Relaxed structures: P63mc BeO(0001)A on Pnma LaGaO3(110)

8 cells of BeO(0001)A on 1 of LaGaO3(110), with [11-20] along [001]; the film is strained by +2.5% and +2.2% in the plane and −0.7% along its normal. The learned potential PET-MAD placed the film on the substrate, for up to three pairs of terminations. DFT then relaxed up to 6 Å on each side of the interface, with the rest of the substrate held and the rest of the film rigid, and the same atoms of each slab alone.

The strained slab of P63mc BeO(0001)A alone (72 Be and 72 O atoms), relaxed in r2SCAN+rVV10:
144
Lattice="5.5103 0 0 0 9.5152 0 0 0 32" pbc="T T F"
O 4.197 2.352 6.561
O 1.438 7.109 6.561
Be 3.05 1.687 7.522
Be 5.346 1.684 7.523
Be 4.197 3.683 7.526
Be 0.289 6.442 7.523
Be 2.586 6.445 7.521
Be 1.438 8.44 7.526
O 1.438 0.755 7.878
O 4.198 5.513 7.878
Be 1.441 3.93 8.132
Be 4.194 8.688 8.132
O 4.194 0.707 8.269
O 0.111 3.165 8.27
O 2.771 3.165 8.269
O 1.441 5.465 8.268
O 0.014 7.923 8.271
O 2.864 7.923 8.27
Be 1.439 0.757 9.639
Be 4.196 5.515 9.639
Be 4.195 0.782 9.876
Be 0.043 3.126 9.876
Be 2.837 3.126 9.876
Be 1.44 5.539 9.876
Be 0.081 7.883 9.876
Be 2.797 7.883 9.876
O 0.074 1.543 10.344
O 2.805 1.544 10.344
O 4.195 3.942 10.344
O 0.051 6.301 10.344
O 2.83 6.301 10.344
O 1.439 8.7 10.344
O 1.44 3.93 10.381
O 4.195 8.687 10.381
Be 0.062 1.552 11.991
Be 2.818 1.552 11.991
Be 1.44 3.93 11.991
Be 4.195 3.93 11.991
Be 0.062 6.309 11.991
Be 2.818 6.309 11.991
Be 1.44 8.688 11.991
Be 4.195 8.688 11.991
O 1.439 0.76 12.51
O 4.194 0.76 12.51
O 0.061 3.138 12.51
O 2.817 3.138 12.51
O 1.439 5.517 12.51
O 4.194 5.517 12.51
O 0.061 7.896 12.51
O 2.817 7.896 12.51
Be 1.439 0.758 14.16
Be 4.194 0.758 14.16
Be 0.062 3.137 14.16
Be 2.817 3.137 14.16
Be 1.439 5.515 14.16
Be 4.194 5.515 14.16
Be 0.062 7.894 14.16
Be 2.817 7.894 14.16
O 0.063 1.55 14.678
O 2.818 1.55 14.678
O 1.44 3.929 14.678
O 4.196 3.929 14.678
O 0.063 6.308 14.678
O 2.818 6.308 14.678
O 1.44 8.686 14.678
O 4.196 8.686 14.678
Be 0.062 1.552 16.328
Be 2.818 1.552 16.328
Be 1.44 3.93 16.328
Be 4.195 3.93 16.328
Be 0.062 6.309 16.328
Be 2.818 6.309 16.328
Be 1.44 8.688 16.328
Be 4.195 8.688 16.328
O 1.439 0.76 16.847
O 4.194 0.76 16.847
O 0.061 3.138 16.847
O 2.817 3.138 16.847
O 1.439 5.517 16.847
O 4.194 5.517 16.847
O 0.061 7.896 16.847
O 2.817 7.896 16.847
Be 1.439 0.758 18.497
Be 4.194 0.758 18.497
Be 0.062 3.137 18.497
Be 2.817 3.137 18.497
Be 1.439 5.515 18.497
Be 4.194 5.515 18.497
Be 0.062 7.894 18.497
Be 2.817 7.894 18.497
O 0.063 1.55 19.015
O 2.818 1.55 19.015
O 1.44 3.929 19.015
O 4.196 3.929 19.015
O 0.063 6.308 19.015
O 2.818 6.308 19.015
O 1.44 8.686 19.015
O 4.196 8.686 19.015
Be 0.062 1.552 20.664
Be 2.818 1.552 20.664
Be 1.44 3.93 20.664
Be 4.195 3.93 20.664
Be 0.062 6.309 20.664
Be 2.818 6.309 20.664
Be 1.44 8.688 20.664
Be 4.195 8.688 20.664
O 1.439 0.76 21.183
O 4.194 0.76 21.183
O 0.061 3.138 21.183
O 2.817 3.138 21.183
O 1.439 5.517 21.183
O 4.194 5.517 21.183
O 0.061 7.896 21.183
O 2.817 7.896 21.183
Be 1.44 0.721 22.817
Be 4.195 0.758 22.821
Be 0.029 3.154 22.818
Be 2.848 3.154 22.818
Be 1.44 5.516 22.821
Be 4.195 5.479 22.817
Be 0.093 7.912 22.818
Be 2.784 7.912 22.818
O 4.194 3.928 23.309
O 1.438 8.686 23.309
O 0.046 1.539 23.36
O 2.836 1.54 23.36
O 1.439 3.949 23.36
O 0.081 6.297 23.36
O 2.801 6.297 23.36
O 4.194 8.707 23.36
Be 0.324 1.699 24.932
Be 2.559 1.699 24.933
Be 1.439 3.631 24.931
Be 3.08 6.456 24.932
Be 5.314 6.456 24.933
Be 4.194 8.389 24.931
Be 4.195 3.928 25.041
Be 1.44 8.686 25.041
O 1.441 0.761 25.428
O 0.067 3.135 25.427
O 2.813 3.137 25.427
O 4.196 5.519 25.428
O 0.058 7.894 25.427
O 2.822 7.893 25.427

The interface (72 Be, 18 Ga, 18 La and 126 O atoms), relaxed in r2SCAN+rVV10:
234
Lattice="5.5103 0 0 0 9.5152 0 0 0 53.76" pbc="T T F"
O 5.397 8.693 6.973
La 0.134 6.468 7.34
O 2.514 6.509 7.547
O 0.97 4.206 7.678
Ga 0.012 0.022 8.514
Ga 2.568 4.84 8.504
O 4.361 5.676 9.216
O 1.175 1.106 9.434
O 4.014 0.464 9.531
O 3.152 3.285 9.489
La 2.814 7.848 9.511
O 0.387 7.913 9.54
La 0.051 3.336 9.594
O 1.58 5.501 9.996
Ga 2.762 1.634 10.476
Ga 0.005 6.353 10.711
O 3.995 7.277 11.497
O 2.408 0.038 11.745
La 5.508 0.012 11.704
O 1.499 2.657 11.69
O 4.237 2.099 11.798
O 5.149 4.754 11.772
La 2.75 4.775 11.909
O 1.208 7.063 12.085
Ga 0 3.183 12.879
Ga 2.755 7.941 12.879
O 4.277 8.883 13.714
La 2.784 1.526 13.9
O 0.382 1.625 14.04
O 3.988 3.656 14.046
O 1.233 4.294 13.954
O 3.137 6.325 13.959
La 0.028 6.424 14.099
O 1.522 8.583 14.285
Ga 0 0.01 15.121
Ga 2.755 4.767 15.121
O 3.988 0.952 15.957
La 5.482 3.11 16.142
O 1.522 5.878 16.196
O 5.129 7.91 16.201
O 2.374 3.209 16.283
O 4.277 5.24 16.288
La 2.727 8.009 16.341
O 1.233 0.652 16.527
Ga 2.755 1.594 17.363
Ga 0 6.352 17.363
O 4.277 2.536 18.199
La 2.784 4.695 18.385
O 1.233 7.463 18.438
O 3.137 9.494 18.444
O 0.382 4.794 18.525
O 3.988 6.825 18.53
La 0.028 0.078 18.584
O 1.522 2.236 18.77
Ga 0 3.178 19.605
Ga 2.755 7.936 19.605
O 3.988 4.12 20.441
La 5.482 6.279 20.627
O 5.129 1.563 20.686
O 1.522 9.047 20.68
La 2.727 1.662 20.826
O 2.374 6.378 20.767
O 4.277 8.409 20.772
O 1.233 3.821 21.012
Ga 0.005 0.011 21.84
Ga 2.74 4.771 21.857
O 4.226 5.764 22.685
O 1.26 1.121 22.895
La 2.795 7.908 22.926
O 4.029 0.531 23.005
La 0.013 3.192 23.021
O 3.113 3.17 22.995
O 0.376 7.985 22.989
O 1.477 5.338 23.213
Ga 0.03 6.358 23.955
Ga 2.756 1.581 24.168
O 2.396 9.408 25.009
La 5.507 0.007 25.135
O 5.128 4.807 25.14
O 4.173 7.326 25.083
O 4.333 2.081 25.24
O 1.405 2.617 25.18
O 1.375 6.92 25.312
La 2.666 4.702 25.395
Ga 5.428 3.272 26.24
Ga 2.696 8.079 26.345
La 5.397 6.48 27.017
O 4.063 3.811 27.416
O 1.17 4.197 27.37
O 2.901 6.393 27.404
O 1.213 8.663 27.403
O 4.126 8.832 27.363
Be 4.027 3.975 28.895
Be 1.323 4.07 28.863
Be 2.747 6.324 28.909
Be 1.298 8.75 28.896
Be 4.082 8.803 28.866
Be 2.692 1.575 29.269
Be 5.441 1.576 29.338
O 1.312 2.361 29.526
O 2.684 0.03 29.567
O 5.449 0.034 29.594
O 4.063 2.334 29.598
O 2.691 4.755 29.565
O 5.43 4.774 29.629
O 1.316 7.128 29.611
O 4.103 7.163 29.626
Be 5.454 6.351 29.819
Be 2.689 0.003 31.189
Be 1.322 2.405 31.216
Be 4.058 2.395 31.239
Be 5.441 4.664 31.227
Be 2.691 4.766 31.156
Be 1.4 7.189 31.22
Be 4 7.202 31.226
Be 5.448 9.498 31.204
O 2.684 1.6 31.74
O 5.452 1.602 31.737
O 5.452 6.354 31.685
O 1.318 3.96 31.753
O 4.061 3.959 31.761
O 2.699 6.357 31.764
O 1.323 8.738 31.758
O 4.061 8.747 31.762
Be 2.693 1.595 33.385
Be 5.448 1.595 33.385
Be 1.315 3.974 33.385
Be 4.07 3.974 33.385
Be 2.693 6.353 33.385
Be 5.448 6.353 33.385
Be 1.315 8.732 33.385
Be 4.07 8.732 33.385
O 2.692 0.008 33.904
O 5.447 0.008 33.904
O 1.314 2.387 33.904
O 4.069 2.387 33.904
O 2.692 4.766 33.904
O 5.447 4.766 33.904
O 1.314 7.145 33.904
O 4.069 7.145 33.904
Be 2.692 0.01 35.554
Be 5.447 0.01 35.554
Be 1.314 2.389 35.554
Be 4.069 2.389 35.554
Be 2.692 4.768 35.554
Be 5.447 4.768 35.554
Be 1.314 7.146 35.554
Be 4.069 7.146 35.554
O 2.693 1.597 36.072
O 5.448 1.597 36.072
O 1.315 3.976 36.072
O 4.071 3.976 36.072
O 2.693 6.354 36.072
O 5.448 6.354 36.072
O 1.315 8.733 36.072
O 4.071 8.733 36.072
Be 2.693 1.595 37.722
Be 5.448 1.595 37.722
Be 1.315 3.974 37.722
Be 4.07 3.974 37.722
Be 2.693 6.353 37.722
Be 5.448 6.353 37.722
Be 1.315 8.732 37.722
Be 4.07 8.732 37.722
O 2.692 0.008 38.241
O 5.447 0.008 38.241
O 1.314 2.387 38.241
O 4.069 2.387 38.241
O 2.692 4.766 38.241
O 5.447 4.766 38.241
O 1.314 7.145 38.241
O 4.069 7.145 38.241
Be 2.692 0.01 39.891
Be 5.447 0.01 39.891
Be 1.314 2.389 39.891
Be 4.069 2.389 39.891
Be 2.692 4.768 39.891
Be 5.447 4.768 39.891
Be 1.314 7.146 39.891
Be 4.069 7.146 39.891
O 2.693 1.597 40.409
O 5.448 1.597 40.409
O 1.315 3.976 40.409
O 4.071 3.976 40.409
O 2.693 6.354 40.409
O 5.448 6.354 40.409
O 1.315 8.733 40.409
O 4.071 8.733 40.409
Be 2.693 1.595 42.059
Be 5.448 1.595 42.059
Be 1.315 3.974 42.059
Be 4.07 3.974 42.059
Be 2.693 6.353 42.059
Be 5.448 6.353 42.059
Be 1.315 8.732 42.059
Be 4.07 8.732 42.059
O 2.692 0.008 42.578
O 5.447 0.008 42.578
O 1.314 2.387 42.578
O 4.069 2.387 42.578
O 2.692 4.766 42.578
O 5.447 4.766 42.578
O 1.314 7.145 42.578
O 4.069 7.145 42.578
Be 2.692 0.047 44.212
Be 5.448 0.01 44.215
Be 1.345 2.371 44.212
Be 4.037 2.371 44.213
Be 2.693 4.767 44.215
Be 5.447 4.804 44.212
Be 1.281 7.129 44.213
Be 4.1 7.129 44.212
O 2.691 1.597 44.703
O 5.446 6.355 44.703
O 5.447 1.576 44.754
O 1.333 3.986 44.754
O 4.053 3.986 44.754
O 2.692 6.334 44.754
O 1.298 8.744 44.754
O 4.088 8.744 44.754
Be 5.447 1.895 46.325
Be 1.056 3.827 46.327
Be 4.332 3.827 46.327
Be 2.691 6.652 46.325
Be 1.577 8.584 46.327
Be 3.811 8.585 46.327
Be 2.693 1.597 46.435
Be 5.448 6.355 46.435
O 2.694 0.006 46.823
O 1.311 2.389 46.821
O 4.074 2.39 46.822
O 5.449 4.764 46.823
O 1.319 7.148 46.822
O 4.066 7.146 46.821

The interface (72 Be, 18 Ga, 18 La and 126 O atoms), relaxed in r2SCAN+rVV10:
234
Lattice="5.5103 0 0 0 9.5152 0 0 0 53.76" pbc="T T F"
O 5.102 1.419 7.168
La 2.829 1.563 7.268
O 1.742 3.719 7.296
O 1.872 9.005 7.382
Ga 0.242 0.059 8.232
Ga 2.757 4.683 8.416
O 4.142 5.788 8.844
La 0.157 3.271 9.301
La 2.728 7.884 9.28
O 3.957 0.415 9.379
O 1.26 1.199 9.402
O 3.316 3.125 9.361
O 0.288 8.027 9.398
O 1.483 5.425 9.596
Ga 5.452 6.349 10.35
Ga 2.823 1.587 10.498
O 4.006 7.24 11.314
O 5.127 4.717 11.448
La 5.478 9.436 11.471
O 2.393 0.014 11.615
O 1.574 2.729 11.552
O 4.303 2.026 11.67
La 2.724 4.856 11.717
O 1.244 6.99 11.812
Ga 0 3.183 12.682
Ga 2.755 7.941 12.682
O 4.277 8.883 13.518
La 2.784 1.526 13.703
O 0.382 1.625 13.844
O 3.988 3.656 13.849
O 1.233 4.294 13.757
O 3.137 6.325 13.762
La 0.028 6.424 13.902
O 1.522 8.583 14.088
Ga 0 0.01 14.924
Ga 2.755 4.767 14.924
O 3.988 0.952 15.76
La 5.482 3.11 15.946
O 1.522 5.878 15.999
O 5.129 7.91 16.004
O 2.374 3.209 16.086
O 4.277 5.24 16.091
La 2.727 8.009 16.145
O 1.233 0.652 16.33
Ga 2.755 1.594 17.166
Ga 0 6.352 17.166
O 4.277 2.536 18.002
La 2.784 4.695 18.188
O 1.233 7.463 18.241
O 3.137 9.494 18.247
O 0.382 4.794 18.328
O 3.988 6.825 18.333
La 0.028 0.078 18.387
O 1.522 2.236 18.573
Ga 0 3.178 19.408
Ga 2.755 7.936 19.408
O 3.988 4.12 20.244
La 5.482 6.279 20.43
O 5.129 1.563 20.489
O 1.522 9.047 20.483
La 2.727 1.662 20.629
O 2.374 6.378 20.57
O 4.277 8.409 20.575
O 1.233 3.821 20.815
Ga 2.747 4.787 21.642
Ga 0.006 0.002 21.678
O 4.226 5.779 22.52
O 1.257 1.147 22.66
O 3.119 3.198 22.738
La 2.787 7.867 22.694
O 4.001 0.501 22.791
La 0.021 3.24 22.844
O 0.378 8 22.91
O 1.477 5.406 23.005
Ga 2.76 1.602 23.777
Ga 0.022 6.352 23.961
O 5.135 4.668 24.841
O 2.387 0.062 24.936
O 4.058 7.309 24.877
O 4.203 2.09 25.047
O 1.492 2.646 24.959
La 2.723 4.841 25.065
La 5.44 9.403 25.147
O 1.451 6.871 25.252
Ga 2.669 8.051 26.035
Ga 5.464 3.322 26.169
La 2.654 1.684 26.812
O 0.124 1.664 27.212
O 3.965 3.896 27.208
O 1.368 4.114 27.189
O 1.374 8.767 27.223
O 3.994 8.863 27.153
Be 0.004 1.587 28.717
Be 4.069 3.994 28.704
Be 1.346 4.059 28.686
Be 1.303 8.788 28.703
Be 4.116 8.818 28.659
Be 2.712 6.348 29.145
Be 5.473 6.343 29.073
O 4.095 7.13 29.338
O 2.718 0.037 29.433
O 5.468 0.018 29.373
O 1.374 2.418 29.43
O 4.098 2.393 29.426
O 2.717 4.808 29.403
O 5.457 4.801 29.378
O 1.334 7.118 29.377
Be 2.729 1.613 29.624
Be 5.471 0.026 30.963
Be 1.271 2.46 31.032
Be 4.181 2.451 31.032
Be 2.718 4.759 31.011
Be 5.468 4.777 30.997
Be 1.329 7.174 31.034
Be 4.105 7.18 31.023
Be 2.719 9.441 31.032
O 2.724 1.614 31.493
O 2.721 6.38 31.54
O 5.469 6.377 31.543
O 5.48 1.617 31.572
O 1.332 4.006 31.568
O 4.103 3.999 31.567
O 1.335 8.735 31.562
O 4.102 8.734 31.561
Be 2.72 1.613 33.191
Be 5.475 1.613 33.191
Be 1.342 3.992 33.191
Be 4.097 3.992 33.191
Be 2.72 6.371 33.191
Be 5.475 6.371 33.191
Be 1.342 8.75 33.191
Be 4.097 8.75 33.191
O 2.719 0.026 33.71
O 5.474 0.026 33.71
O 1.341 2.405 33.71
O 4.096 2.405 33.71
O 2.719 4.784 33.71
O 5.474 4.784 33.71
O 1.341 7.163 33.71
O 4.096 7.163 33.71
Be 2.719 0.028 35.36
Be 5.474 0.028 35.36
Be 1.341 2.407 35.36
Be 4.096 2.407 35.36
Be 2.719 4.786 35.36
Be 5.474 4.786 35.36
Be 1.341 7.165 35.36
Be 4.096 7.165 35.36
O 2.72 1.615 35.878
O 5.475 1.615 35.878
O 1.342 3.994 35.878
O 4.098 3.994 35.878
O 2.72 6.373 35.878
O 5.475 6.373 35.878
O 1.342 8.751 35.878
O 4.098 8.751 35.878
Be 2.72 1.613 37.528
Be 5.475 1.613 37.528
Be 1.342 3.992 37.528
Be 4.097 3.992 37.528
Be 2.72 6.371 37.528
Be 5.475 6.371 37.528
Be 1.342 8.75 37.528
Be 4.097 8.75 37.528
O 2.719 0.026 38.047
O 5.474 0.026 38.047
O 1.341 2.405 38.047
O 4.096 2.405 38.047
O 2.719 4.784 38.047
O 5.474 4.784 38.047
O 1.341 7.163 38.047
O 4.096 7.163 38.047
Be 2.719 0.028 39.697
Be 5.474 0.028 39.697
Be 1.341 2.407 39.697
Be 4.096 2.407 39.697
Be 2.719 4.786 39.697
Be 5.474 4.786 39.697
Be 1.341 7.165 39.697
Be 4.096 7.165 39.697
O 2.72 1.615 40.215
O 5.475 1.615 40.215
O 1.342 3.994 40.215
O 4.098 3.994 40.215
O 2.72 6.373 40.215
O 5.475 6.373 40.215
O 1.342 8.751 40.215
O 4.098 8.751 40.215
Be 2.72 1.613 41.864
Be 5.475 1.613 41.864
Be 1.342 3.992 41.864
Be 4.097 3.992 41.864
Be 2.72 6.371 41.864
Be 5.475 6.371 41.864
Be 1.342 8.75 41.864
Be 4.097 8.75 41.864
O 2.719 0.026 42.384
O 5.474 0.026 42.384
O 1.341 2.405 42.384
O 4.096 2.405 42.384
O 2.719 4.784 42.384
O 5.474 4.784 42.384
O 1.341 7.163 42.384
O 4.096 7.163 42.384
Be 5.475 0.028 44.021
Be 2.719 0.065 44.018
Be 1.372 2.389 44.018
Be 4.064 2.389 44.019
Be 2.72 4.785 44.021
Be 5.474 4.823 44.018
Be 1.308 7.147 44.019
Be 4.127 7.147 44.018
O 2.718 1.615 44.509
O 5.473 6.373 44.509
O 5.474 1.595 44.56
O 1.36 4.004 44.56
O 4.08 4.004 44.56
O 2.719 6.352 44.56
O 1.325 8.762 44.56
O 4.115 8.762 44.56
Be 5.474 1.913 46.131
Be 1.083 3.845 46.133
Be 4.359 3.845 46.132
Be 2.718 6.67 46.131
Be 1.604 8.602 46.132
Be 3.838 8.603 46.133
Be 2.72 1.615 46.241
Be 5.475 6.373 46.241
O 2.721 0.025 46.629
O 1.338 2.407 46.627
O 4.101 2.408 46.627
O 5.476 4.782 46.629
O 1.346 7.166 46.627
O 4.093 7.164 46.627
